Relaxed structures from a DFT study of the fcc Cu(111) / 3 atomic planes of Ta-terminated rock-salt TaN(111) / hcp Ru(0001) junction

They can include metastable forms and reference structures, such as a clean host or a free molecule. Learned potentials proposed many of the starting structures, and made any amorphous part.

The stack (Cu65N9Ru60Ta18), relaxed in r2SCAN under constraints:
152
Lattice="9.2423 0 0 -4.6212 8.0041 0 0 0 37" pbc="T T F"
Cu 5.332 0.205 6.5
Cu 2.844 0.821 6.5
Cu 0.355 1.437 6.5
Cu 7.109 2.052 6.5
Cu 4.621 2.668 6.5
Cu 2.133 3.284 6.5
Cu -0.355 3.899 6.5
Cu 6.399 4.515 6.5
Cu 3.91 5.131 6.5
Cu 1.422 5.747 6.5
Cu -1.066 6.362 6.5
Cu -3.555 6.978 6.5
Cu 3.199 7.594 6.5
Cu 1.422 0.41 8.544
Cu 8.176 1.026 8.544
Cu 5.688 1.642 8.544
Cu 3.199 2.258 8.544
Cu 0.711 2.873 8.544
Cu -1.777 3.489 8.544
Cu 4.977 4.105 8.544
Cu 2.488 4.72 8.544
Cu 0 5.336 8.544
Cu -2.488 5.952 8.544
Cu 4.266 6.567 8.544
Cu 1.777 7.183 8.544
Cu -0.711 7.799 8.544
Cu 9.215 0 10.55
Cu 6.726 0.615 10.594
Cu 4.284 1.233 10.563
Cu 1.792 1.859 10.551
Cu -0.73 2.47 10.565
Cu 6.039 3.071 10.573
Cu 3.567 3.707 10.594
Cu 1.068 4.306 10.623
Cu -1.418 4.893 10.595
Cu 5.322 5.509 10.56
Cu 2.835 6.156 10.621
Cu 0.35 6.761 10.622
Cu -2.128 7.358 10.551
Cu 2.881 0.775 12.508
Cu 0.373 1.487 12.51
Cu -3.616 6.948 12.5
Cu 7.105 2.091 12.638
Cu 4.651 2.642 12.639
Cu 2.245 3.296 12.646
Cu 6.355 4.488 12.635
Cu -1.117 6.246 12.644
Cu 3.126 7.687 12.64
Cu 5.261 0.192 12.705
Cu -0.314 3.842 12.706
Cu 3.923 5.19 12.705
Cu 1.417 5.747 12.699
Cu 1.42 0.381 14.333
Cu -0.824 1.46 14.695
Cu 3.448 1.818 14.703
Cu -2.989 5.933 14.704
Cu 5.904 1.601 14.775
Cu 1.192 2.84 14.763
Cu -1.848 3.704 14.763
Cu 4.808 3.939 14.762
Cu 2.591 4.873 14.81
Cu 0.079 5.144 14.807
Cu 4.037 6.979 14.751
Cu 1.59 7.219 14.796
Cu -0.956 7.38 14.757
Ta 1.415 0.464 16.793
Ta 7.558 0.421 16.9
Ta 4.517 0.47 16.912
Ta -0.186 3.092 16.911
Ta 2.989 3.121 16.905
Ta 6.038 3.114 16.93
Ta -1.637 5.731 16.909
Ta 4.517 5.71 16.915
Ta 1.415 5.785 17
N -3.197 6.69 18.036
N 6.054 1.332 18.122
N 1.406 3.956 18.071
N -0.112 1.309 18.192
N 2.938 1.319 18.167
N -1.677 3.992 18.238
N -0.144 6.677 18.221
N 2.99 6.659 18.192
N 4.507 3.974 18.264
Ta 1.424 2.259 19.444
Ta -1.72 7.536 19.437
Ta 4.546 7.515 19.436
Ta 4.528 2.163 19.462
Ta 7.541 2.184 19.466
Ta -0.077 4.847 19.468
Ta 2.907 4.862 19.465
Ta 6.051 4.949 19.461
Ta 1.428 7.595 19.464
Ru 3.847 0.033 21.67
Ru 8.258 0.069 21.671
Ru 1.402 1.2 21.68
Ru 6.042 1.321 21.694
Ru -0.766 2.703 21.679
Ru 3.632 2.738 21.684
Ru 6.022 3.873 21.683
Ru 1.422 3.991 21.699
Ru -0.985 5.404 21.689
Ru 3.849 5.369 21.687
Ru 1.399 6.536 21.686
Ru -3.201 6.66 21.694
Ru -0.117 1.321 23.847
Ru 4.504 3.991 23.849
Ru 4.5 1.352 23.864
Ru 2.167 2.637 23.865
Ru 6.843 2.645 23.864
Ru -0.122 4.023 23.866
Ru -2.454 5.306 23.865
Ru 2.223 5.313 23.865
Ru -0.118 6.661 23.851
Ru 4.5 6.691 23.863
Ru -2.397 7.981 23.862
Ru 2.17 7.976 23.862
Ru 1.42 1.316 25.999
Ru 6.043 1.323 25.986
Ru -0.883 2.66 25.998
Ru 3.725 2.662 25.998
Ru 1.421 3.991 25.988
Ru 6.042 3.984 25.998
Ru -0.897 5.33 25.999
Ru 3.739 5.329 25.999
Ru -3.2 6.659 25.986
Ru 1.421 6.652 25.998
Ru -0.882 7.998 25.999
Ru 3.724 7.998 25.999
Ru -0.122 1.323 28.134
Ru 4.499 1.323 28.134
Ru 2.188 2.657 28.134
Ru 6.809 2.657 28.134
Ru -0.122 3.991 28.134
Ru 4.499 3.991 28.134
Ru -2.433 5.325 28.134
Ru 2.188 5.325 28.134
Ru -0.122 6.659 28.134
Ru 4.499 6.659 28.134
Ru -2.433 7.993 28.134
Ru 2.188 7.993 28.134
Ru 1.418 1.323 30.281
Ru 6.039 1.323 30.281
Ru -0.893 2.657 30.281
Ru 3.728 2.657 30.281
Ru 1.418 3.991 30.281
Ru 6.039 3.991 30.281
Ru -0.893 5.325 30.281
Ru 3.728 5.325 30.281
Ru -3.203 6.659 30.281
Ru 1.418 6.659 30.281
Ru -0.893 7.993 30.281
Ru 3.728 7.993 30.281

The stack (Cu65N9Ru60Ta18), relaxed in r2SCAN under constraints:
152
Lattice="9.2423 0 0 -4.6212 8.0041 0 0 0 37" pbc="T T F"
Cu 5.332 0.205 6.5
Cu 2.844 0.821 6.5
Cu 0.355 1.437 6.5
Cu 7.109 2.052 6.5
Cu 4.621 2.668 6.5
Cu 2.133 3.284 6.5
Cu -0.355 3.899 6.5
Cu 6.399 4.515 6.5
Cu 3.91 5.131 6.5
Cu 1.422 5.747 6.5
Cu -1.066 6.362 6.5
Cu -3.555 6.978 6.5
Cu 3.199 7.594 6.5
Cu 1.422 0.41 8.544
Cu 8.176 1.026 8.544
Cu 5.688 1.642 8.544
Cu 3.199 2.258 8.544
Cu 0.711 2.873 8.544
Cu -1.777 3.489 8.544
Cu 4.977 4.105 8.544
Cu 2.488 4.72 8.544
Cu 0 5.336 8.544
Cu -2.488 5.952 8.544
Cu 4.266 6.567 8.544
Cu 1.777 7.183 8.544
Cu -0.711 7.799 8.544
Cu -2.137 7.379 10.535
Cu -0.018 0.035 10.566
Cu 6.771 0.61 10.603
Cu 4.305 1.212 10.569
Cu 1.779 1.859 10.561
Cu -0.727 2.474 10.603
Cu 6.029 3.051 10.605
Cu 3.562 3.675 10.601
Cu 1.051 4.298 10.6
Cu -1.457 4.886 10.569
Cu 5.306 5.525 10.561
Cu 2.842 6.164 10.599
Cu 0.367 6.75 10.562
Cu 2.888 0.824 12.507
Cu -1.082 6.303 12.509
Cu -3.605 7 12.504
Cu 5.407 0.1 12.637
Cu 0.397 1.544 12.632
Cu 2.158 3.297 12.646
Cu 6.266 4.487 12.637
Cu 3.866 5.14 12.647
Cu 1.421 5.702 12.649
Cu 7.108 2.048 12.691
Cu 4.592 2.585 12.708
Cu -0.406 3.951 12.702
Cu 3.265 7.606 12.704
Cu -2.148 7.375 14.338
Cu 2.291 1.85 14.7
Cu 5.072 5.966 14.71
Cu 0.106 6.331 14.71
Cu 0.252 0.406 14.752
Cu 6.95 0.601 14.809
Cu 4.494 0.795 14.76
Cu -0.764 2.643 14.796
Cu 5.929 2.914 14.807
Cu 3.718 3.858 14.771
Cu 1.15 4.098 14.782
Cu -1.902 4.928 14.752
Cu 2.624 6.218 14.77
Ta -2.08 7.415 16.797
Ta 0.955 2.077 16.904
Ta 4.017 2.112 16.913
Ta -0.527 4.733 16.914
Ta 2.525 4.739 16.936
Ta 5.577 4.689 16.914
Ta 1.008 7.385 16.91
Ta 4.014 7.357 16.92
Ta 7.15 2.072 16.999
N -3.615 6.52 18.042
N 5.563 1.168 18.077
N 0.989 3.835 18.127
N -0.55 1.147 18.198
N 2.509 1.157 18.197
N -2.099 3.867 18.225
N 4.049 3.854 18.243
N -0.578 6.526 18.173
N 2.506 6.495 18.269
Ta 0.971 0.226 19.442
Ta -2.145 5.663 19.443
Ta 4.101 0.302 19.452
Ta 7.095 0.319 19.472
Ta 5.591 2.897 19.472
Ta -0.52 2.966 19.472
Ta 2.471 2.971 19.471
Ta 0.949 5.571 19.468
Ta 4.121 5.643 19.469
Ru 5.595 1.173 21.704
Ru 0.996 1.291 21.677
Ru 3.383 2.423 21.686
Ru 7.785 2.462 21.688
Ru 0.973 3.841 21.699
Ru 5.616 3.96 21.694
Ru -1.243 5.098 21.678
Ru 3.169 5.131 21.686
Ru -3.647 6.511 21.699
Ru 0.994 6.632 21.689
Ru -1.455 7.796 21.682
Ru 3.379 7.764 21.695
Ru 7.138 1.14 23.871
Ru 2.51 1.171 23.85
Ru 0.174 2.516 23.865
Ru 4.848 2.525 23.87
Ru -2.108 3.841 23.855
Ru 2.516 3.809 23.87
Ru 0.225 5.191 23.868
Ru 4.793 5.186 23.868
Ru -2.104 6.475 23.867
Ru 2.512 6.507 23.853
Ru -4.394 7.86 23.868
Ru 0.17 7.854 23.869
Ru 0.974 1.179 26.003
Ru 5.595 1.172 25.992
Ru -1.343 2.501 26.003
Ru 3.291 2.501 26.003
Ru 0.974 3.84 25.99
Ru 5.596 3.847 26.003
Ru -1.329 5.169 26.004
Ru 3.277 5.169 26.003
Ru -3.647 6.508 25.99
Ru 0.974 6.515 26.002
Ru -1.344 7.838 26.003
Ru 3.292 7.837 26.004
Ru 2.518 1.171 28.139
Ru 7.139 1.171 28.139
Ru 0.207 2.505 28.139
Ru 4.828 2.505 28.139
Ru -2.103 3.839 28.139
Ru 2.518 3.839 28.139
Ru 0.207 5.173 28.139
Ru 4.828 5.173 28.139
Ru -2.103 6.507 28.139
Ru 2.518 6.507 28.139
Ru -4.414 7.841 28.139
Ru 0.207 7.841 28.139
Ru 0.977 1.171 30.286
Ru 5.599 1.171 30.286
Ru -1.333 2.505 30.286
Ru 3.288 2.505 30.286
Ru 0.977 3.839 30.286
Ru 5.599 3.839 30.286
Ru -1.333 5.173 30.286
Ru 3.288 5.173 30.286
Ru -3.644 6.507 30.286
Ru 0.977 6.507 30.286
Ru -1.333 7.841 30.286
Ru 3.288 7.841 30.286

The stack (Cu65N9Ru60Ta18), relaxed in r2SCAN under constraints:
152
Lattice="9.2423 0 0 -4.6212 8.0041 0 0 0 37" pbc="T T F"
Cu 5.332 0.205 6.5
Cu 2.844 0.821 6.5
Cu 0.355 1.437 6.5
Cu 7.109 2.052 6.5
Cu 4.621 2.668 6.5
Cu 2.133 3.284 6.5
Cu -0.355 3.899 6.5
Cu 6.399 4.515 6.5
Cu 3.91 5.131 6.5
Cu 1.422 5.747 6.5
Cu -1.066 6.362 6.5
Cu -3.555 6.978 6.5
Cu 3.199 7.594 6.5
Cu 1.422 0.41 8.544
Cu 8.176 1.026 8.544
Cu 5.688 1.642 8.544
Cu 3.199 2.258 8.544
Cu 0.711 2.873 8.544
Cu -1.777 3.489 8.544
Cu 4.977 4.105 8.544
Cu 2.488 4.72 8.544
Cu 0 5.336 8.544
Cu -2.488 5.952 8.544
Cu 4.266 6.567 8.544
Cu 1.777 7.183 8.544
Cu -0.711 7.799 8.544
Cu 9.219 0.011 10.56
Cu 6.75 0.609 10.574
Cu 4.276 1.242 10.596
Cu 1.78 1.843 10.621
Cu -0.708 2.435 10.597
Cu 6.033 3.046 10.559
Cu 3.544 3.693 10.621
Cu 1.061 4.296 10.621
Cu -1.418 4.895 10.551
Cu 5.305 5.54 10.551
Cu 2.818 6.156 10.596
Cu 0.376 6.775 10.56
Cu -2.121 7.399 10.551
Cu 6.337 4.48 12.501
Cu -1.019 6.321 12.504
Cu -3.556 7.035 12.503
Cu 5.362 0.179 12.639
Cu 7.069 2.027 12.638
Cu 3.84 5.217 12.648
Cu 3.194 7.63 12.638
Cu 2.95 0.826 12.65
Cu 0.393 1.385 12.698
Cu 4.633 2.723 12.699
Cu 2.128 3.278 12.704
Cu -0.406 3.792 12.65
Cu 1.356 5.727 12.698
Cu -2.496 5.94 14.297
Cu 6.974 3.473 14.715
Cu 4.494 6.985 14.716
Cu -0.47 7.375 14.716
Cu 1.88 0.381 14.771
Cu 8.109 1.228 14.758
Cu 5.528 1.48 14.758
Cu 3.309 2.39 14.801
Cu 0.768 2.69 14.8
Cu 4.752 4.509 14.77
Cu 2.301 4.745 14.798
Cu -0.253 4.935 14.773
Cu 1.979 7.123 14.759
Ta -2.496 5.948 16.74
Ta 0.534 0.613 16.943
Ta 3.679 0.643 16.939
Ta 6.747 0.611 16.892
Ta 5.231 3.233 16.942
Ta -0.933 3.254 16.939
Ta 3.633 5.941 16.939
Ta 0.612 5.992 16.944
Ta 2.124 3.28 16.959
N 2.111 1.466 18.145
N 0.563 4.201 18.148
N 3.705 4.172 18.146
N 6.754 4.192 18.105
N -0.977 6.831 18.107
N 5.222 6.821 18.107
N 5.207 1.49 18.186
N 8.277 1.506 18.186
N 2.136 6.843 18.185
Ta 6.748 2.336 19.442
Ta 0.642 2.427 19.449
Ta 3.606 2.42 19.449
Ta 2.13 4.992 19.447
Ta -1.016 5.097 19.424
Ta 5.271 5.092 19.423
Ta -2.499 7.655 19.422
Ta 0.633 7.754 19.444
Ta 3.618 7.753 19.444
Ru 6.749 0.617 21.661
Ru 2.1 0.74 21.694
Ru -0.28 1.867 21.71
Ru 4.56 1.907 21.707
Ru 2.128 3.284 21.685
Ru 6.721 3.415 21.698
Ru 4.342 4.533 21.696
Ru -0.06 4.577 21.695
Ru -2.493 5.952 21.686
Ru 2.102 6.076 21.707
Ru -0.285 7.197 21.701
Ru 4.568 7.241 21.699
Ru 0.588 0.615 23.842
Ru 5.209 3.283 23.842
Ru 0.588 5.952 23.842
Ru 5.201 0.583 23.872
Ru 2.93 1.956 23.868
Ru 7.496 1.971 23.872
Ru 0.578 3.252 23.869
Ru -1.69 4.625 23.867
Ru 2.876 4.641 23.869
Ru 5.2 5.919 23.868
Ru -1.746 7.308 23.869
Ru 2.93 7.294 23.871
Ru 2.126 0.622 26.001
Ru 6.747 0.615 25.98
Ru -0.191 1.944 26.002
Ru 4.444 1.946 26.002
Ru 2.127 3.283 25.981
Ru 6.747 3.29 26.002
Ru -0.177 4.614 26.002
Ru 4.43 4.612 26.002
Ru -2.495 5.951 25.98
Ru 2.126 5.958 26.002
Ru -0.191 7.28 26.002
Ru 4.445 7.282 26.002
Ru 0.583 0.615 28.139
Ru 5.204 0.615 28.139
Ru 2.893 1.949 28.139
Ru 7.514 1.949 28.139
Ru 0.583 3.283 28.139
Ru 5.204 3.283 28.139
Ru -1.728 4.617 28.139
Ru 2.893 4.617 28.139
Ru 0.583 5.951 28.139
Ru 5.204 5.951 28.139
Ru -1.728 7.285 28.139
Ru 2.893 7.285 28.139
Ru 2.123 0.615 30.285
Ru 6.744 0.615 30.285
Ru -0.188 1.949 30.285
Ru 4.433 1.949 30.285
Ru 2.123 3.283 30.285
Ru 6.744 3.283 30.285
Ru -0.188 4.617 30.285
Ru 4.433 4.617 30.285
Ru -2.498 5.951 30.285
Ru 2.123 5.951 30.285
Ru -0.188 7.285 30.285
Ru 4.433 7.285 30.285

The stack (Cu64N9Ru60Ta18), relaxed in r2SCAN under constraints:
151
Lattice="9.2423 0 0 -4.6212 8.0041 0 0 0 37" pbc="T T F"
Cu 5.332 0.205 6.5
Cu 2.844 0.821 6.5
Cu 0.355 1.437 6.5
Cu 7.109 2.052 6.5
Cu 4.621 2.668 6.5
Cu 2.133 3.284 6.5
Cu -0.355 3.899 6.5
Cu 6.399 4.515 6.5
Cu 3.91 5.131 6.5
Cu 1.422 5.747 6.5
Cu -1.066 6.362 6.5
Cu -3.555 6.978 6.5
Cu 3.199 7.594 6.5
Cu 1.422 0.41 8.544
Cu 8.176 1.026 8.544
Cu 5.688 1.642 8.544
Cu 3.199 2.258 8.544
Cu 0.711 2.873 8.544
Cu -1.777 3.489 8.544
Cu 4.977 4.105 8.544
Cu 2.488 4.72 8.544
Cu 0 5.336 8.544
Cu -2.488 5.952 8.544
Cu 4.266 6.567 8.544
Cu 1.777 7.183 8.544
Cu -0.711 7.799 8.544
Cu 0.008 0.003 10.574
Cu 6.753 0.595 10.576
Cu 4.26 1.225 10.561
Cu 1.801 1.875 10.578
Cu -0.706 2.454 10.599
Cu 6.054 3.029 10.578
Cu 3.56 3.695 10.575
Cu 1.058 4.313 10.599
Cu -1.433 4.91 10.599
Cu 5.333 5.519 10.573
Cu 2.825 6.154 10.572
Cu 0.307 6.776 10.575
Cu -2.148 7.388 10.576
Cu 5.328 0.244 12.604
Cu 2.872 0.794 12.609
Cu 0.487 1.459 12.605
Cu 4.577 2.647 12.605
Cu -0.36 3.894 12.65
Cu 6.35 4.375 12.606
Cu 3.878 5.18 12.598
Cu 1.323 5.85 12.602
Cu -3.592 6.918 12.603
Cu 3.259 7.583 12.6
Cu 7.169 1.954 12.675
Cu 2.173 3.383 12.676
Cu -1.18 6.345 12.672
Cu 8.692 0.895 14.672
Cu 5.597 1.862 14.72
Cu 3.047 2.081 14.721
Cu 0.829 3.016 14.717
Cu -1.709 3.293 14.717
Cu 4.456 4.077 14.669
Cu 2.334 5.236 14.659
Cu -0.194 5.355 14.721
Cu -2.842 5.556 14.666
Cu -0.491 7.745 14.71
Cu 2.005 7.658 14.661
Cu -2.922 7.978 14.668
Ta 4.256 6.567 16.498
Ta 1.161 1.265 16.823
Ta 7.321 1.255 16.814
Ta 2.696 3.88 16.802
Ta 5.854 3.911 16.816
Ta 1.172 6.527 16.804
Ta -1.881 6.575 16.807
Ta 4.26 1.214 16.894
Ta -0.362 3.877 16.88
N 8.872 0.248 17.906
N 4.269 3.046 17.971
N -0.364 5.675 18.029
N 2.763 5.684 18.049
N 5.755 5.703 18.021
N 2.691 0.333 18.118
N 5.827 0.316 18.089
N 1.182 3.014 18.144
N 7.347 3.003 18.168
Ta 4.275 4.742 19.33
Ta -3.501 7.459 19.324
Ta 2.773 7.472 19.322
Ta -0.353 2.04 19.356
Ta 5.748 2.132 19.365
Ta 2.766 2.151 19.364
Ta -1.875 4.83 19.362
Ta 1.142 4.812 19.365
Ta -0.351 7.406 19.362
Ru 8.884 0.332 21.583
Ru 4.242 0.458 21.582
Ru 1.86 1.59 21.585
Ru 6.69 1.625 21.585
Ru 4.264 3.006 21.593
Ru -0.379 3.119 21.574
Ru 2.078 4.292 21.574
Ru 6.474 4.256 21.576
Ru -0.357 5.672 21.587
Ru 4.245 5.793 21.576
Ru 1.859 6.922 21.555
Ru -2.553 6.961 21.552
Ru 2.724 0.332 23.742
Ru 7.347 3.004 23.741
Ru 2.726 5.674 23.738
Ru 7.344 0.303 23.755
Ru 0.39 1.688 23.755
Ru 5.067 1.681 23.758
Ru 2.72 2.97 23.757
Ru 0.444 4.349 23.755
Ru 5.01 4.359 23.76
Ru -1.9 5.642 23.759
Ru 0.393 7.022 23.752
Ru 5.067 7.016 23.752
Ru 4.264 0.342 25.891
Ru 8.885 0.336 25.877
Ru 1.946 1.664 25.892
Ru 6.583 1.665 25.893
Ru -0.357 3.01 25.89
Ru 4.264 3.004 25.879
Ru 1.96 4.334 25.89
Ru 6.568 4.333 25.89
Ru -0.356 5.671 25.877
Ru 4.263 5.679 25.892
Ru -2.66 7.001 25.891
Ru 1.946 7.001 25.891
Ru 2.721 0.335 28.027
Ru 7.342 0.335 28.027
Ru 0.41 1.669 28.027
Ru 5.031 1.669 28.027
Ru 2.721 3.003 28.027
Ru 7.342 3.003 28.027
Ru 0.41 4.337 28.027
Ru 5.031 4.337 28.027
Ru -1.901 5.671 28.027
Ru 2.721 5.671 28.027
Ru 0.41 7.005 28.027
Ru 5.031 7.005 28.027
Ru 4.261 0.335 30.173
Ru 8.882 0.335 30.173
Ru 1.95 1.669 30.173
Ru 6.572 1.669 30.173
Ru -0.36 3.003 30.173
Ru 4.261 3.003 30.173
Ru 1.95 4.337 30.173
Ru 6.572 4.337 30.173
Ru -0.36 5.671 30.173
Ru 4.261 5.671 30.173
Ru -2.671 7.005 30.173
Ru 1.95 7.005 30.173

The stack (Cu65N9Ru60Ta18), relaxed in r2SCAN under constraints:
152
Lattice="9.2423 0 0 -4.6212 8.0041 0 0 0 37" pbc="T T F"
Cu 5.332 0.205 6.5
Cu 2.844 0.821 6.5
Cu 0.355 1.437 6.5
Cu 7.109 2.052 6.5
Cu 4.621 2.668 6.5
Cu 2.133 3.284 6.5
Cu -0.355 3.899 6.5
Cu 6.399 4.515 6.5
Cu 3.91 5.131 6.5
Cu 1.422 5.747 6.5
Cu -1.066 6.362 6.5
Cu -3.555 6.978 6.5
Cu 3.199 7.594 6.5
Cu 1.422 0.41 8.544
Cu 8.176 1.026 8.544
Cu 5.688 1.642 8.544
Cu 3.199 2.258 8.544
Cu 0.711 2.873 8.544
Cu -1.777 3.489 8.544
Cu 4.977 4.105 8.544
Cu 2.488 4.72 8.544
Cu 0 5.336 8.544
Cu -2.488 5.952 8.544
Cu 4.266 6.567 8.544
Cu 1.777 7.183 8.544
Cu -0.711 7.799 8.544
Cu 6.743 0.593 10.568
Cu 4.254 1.232 10.625
Cu 1.77 1.835 10.621
Cu -0.71 2.432 10.553
Cu 6.01 3.08 10.552
Cu 3.523 3.697 10.595
Cu 1.084 4.313 10.563
Cu -1.412 4.939 10.552
Cu 5.305 5.553 10.559
Cu 2.837 6.156 10.574
Cu 0.367 6.79 10.595
Cu -2.133 7.383 10.622
Cu 4.623 7.975 10.596
Cu 7.041 2.047 12.516
Cu -0.319 3.857 12.506
Cu 6.396 4.577 12.504
Cu 0.299 1.327 12.643
Cu 3.898 5.176 12.639
Cu 1.452 5.723 12.636
Cu -0.953 6.372 12.646
Cu 3.152 7.576 12.642
Cu 5.345 0.273 12.71
Cu 2.833 0.813 12.701
Cu 4.534 2.765 12.651
Cu 2.055 3.263 12.706
Cu -3.525 6.926 12.704
Cu -1.787 3.517 14.336
Cu 7.656 1.024 14.702
Cu 5.202 4.534 14.705
Cu 0.24 4.916 14.702
Cu 1.455 0.236 14.796
Cu 5.45 2.065 14.767
Cu 2.988 2.261 14.811
Cu 0.433 2.476 14.751
Cu 2.689 4.65 14.761
Cu -2.037 5.955 14.753
Cu 4.17 6.772 14.779
Cu 1.61 7.014 14.764
Cu -0.606 7.952 14.809
Ta -1.838 3.431 16.796
Ta 5.927 0.739 16.916
Ta -0.255 0.775 16.906
Ta 1.308 3.5 16.919
Ta 4.313 3.471 16.91
Ta -3.397 6.121 16.916
Ta 2.796 6.116 16.933
Ta -0.257 6.168 16.914
Ta 2.793 0.778 17.001
N -0.306 4.336 18.039
N 4.379 1.685 18.077
N 4.33 7.02 18.127
N 1.251 1.705 18.197
N 7.434 1.693 18.201
N 5.901 4.328 18.171
N -1.823 6.986 18.226
N 1.272 6.999 18.242
N 2.815 4.361 18.269
Ta -0.27 2.626 19.441
Ta -1.776 5.189 19.441
Ta 2.848 2.531 19.47
Ta 5.84 2.549 19.452
Ta 1.199 5.211 19.468
Ta 4.372 5.284 19.467
Ta -3.402 7.887 19.471
Ta 2.85 7.882 19.47
Ta -0.271 7.957 19.471
Ru 2.158 0.388 21.688
Ru 6.559 0.427 21.685
Ru -0.295 1.558 21.676
Ru 4.347 1.677 21.704
Ru 1.942 3.089 21.694
Ru 6.777 3.058 21.682
Ru 4.328 4.221 21.688
Ru -0.273 4.343 21.7
Ru 2.153 5.722 21.685
Ru -2.678 5.756 21.677
Ru -0.294 6.893 21.693
Ru 4.349 7.013 21.699
Ru 0.527 0.333 23.866
Ru 5.095 0.324 23.87
Ru 2.805 1.709 23.87
Ru 7.433 1.678 23.85
Ru 0.473 2.993 23.867
Ru 5.152 2.999 23.869
Ru 2.81 4.346 23.853
Ru -1.817 4.378 23.866
Ru 0.529 5.668 23.868
Ru 5.097 5.663 23.868
Ru -1.813 7.012 23.854
Ru 2.806 7.044 23.869
Ru 2.044 0.348 26.002
Ru 6.652 0.348 26.002
Ru -0.273 1.67 26.002
Ru 4.348 1.677 25.991
Ru 2.03 3.017 26.003
Ru 6.666 3.016 26.002
Ru -0.273 4.345 25.989
Ru 4.348 4.339 26
Ru -2.591 5.684 26.003
Ru 2.045 5.684 26.002
Ru -0.273 7.007 26.002
Ru 4.348 7.014 25.989
Ru 0.494 0.345 28.137
Ru 5.115 0.345 28.137
Ru 2.804 1.679 28.137
Ru 7.425 1.679 28.137
Ru 0.494 3.013 28.137
Ru 5.115 3.013 28.137
Ru -1.817 4.347 28.137
Ru 2.804 4.347 28.137
Ru 0.494 5.681 28.137
Ru 5.115 5.681 28.137
Ru -1.817 7.015 28.137
Ru 2.804 7.015 28.137
Ru 2.034 0.345 30.283
Ru 6.655 0.345 30.283
Ru -0.276 1.679 30.283
Ru 4.345 1.679 30.283
Ru 2.034 3.013 30.283
Ru 6.655 3.013 30.283
Ru -0.276 4.347 30.283
Ru 4.345 4.347 30.283
Ru -2.587 5.681 30.283
Ru 2.034 5.681 30.283
Ru -0.276 7.015 30.283
Ru 4.345 7.015 30.283
